Relaxed crystal structures

NaBr (Fm-3m), relaxed in r2SCAN0:
{"group": "Fm-3m", "cell": {"a": 5.94}, "sites": [["Na", "4a", 0, 0, 0], ["Br", "4b", 0.5, 0.5, 0.5]]}

KNa3Cl4 (Pm-3m), relaxed in r2SCAN0:
{"group": "Pm-3m", "cell": {"a": 5.826}, "sites": [["K", "1a", 0, 0, 0], ["Na", "3c", 0, 0.5, 0.5], ["Cl", "1b", 0.5, 0.5, 0.5], ["Cl", "3d", 0.5, 0, 0]]}

NaLiCl2 (I41/amd), relaxed in r2SCAN0:
{"group": "I4_1/amd", "origin": 1, "cell": {"a": 5.423, "c": 10.557}, "sites": [["Li", "4a", 0, 0, 0], ["Na", "4b", 0, 0, 0.5], ["Cl", "8e", 0, 0, 0.2368]]}

NaLiCl2 (P4/nmm), relaxed in r2SCAN0:
{"group": "P4/nmm", "origin": 2, "cell": {"a": 4.064, "c": 10.595}, "sites": [["Li", "2a", 0.75, 0.25, 0], ["Cl", "2c", 0.25, 0.25, 0.1049], ["Na", "2c", 0.25, 0.25, 0.3784], ["Cl", "2c", 0.25, 0.25, 0.6365]]}

NaLiCl2 (P-4m2), relaxed in r2SCAN0:
{"group": "P-4m2", "cell": {"a": 4.057, "c": 5.929}, "sites": [["Li", "1a", 0, 0, 0], ["Na", "1c", 0.5, 0.5, 0.5], ["Cl", "2g", 0, 0.5, 0.215]]}

Na4BrCl3 (Pm-3m), relaxed in r2SCAN0:
{"group": "Pm-3m", "cell": {"a": 5.69}, "sites": [["Br", "1a", 0, 0, 0], ["Cl", "3c", 0, 0.5, 0.5], ["Na", "1b", 0.5, 0.5, 0.5], ["Na", "3d", 0.5, 0, 0]]}

NaCl (Pm-3m), relaxed in r2SCAN0:
{"group": "Pm-3m", "cell": {"a": 3.455}, "sites": [["Na", "1a", 0, 0, 0], ["Cl", "1b", 0.5, 0.5, 0.5]]}
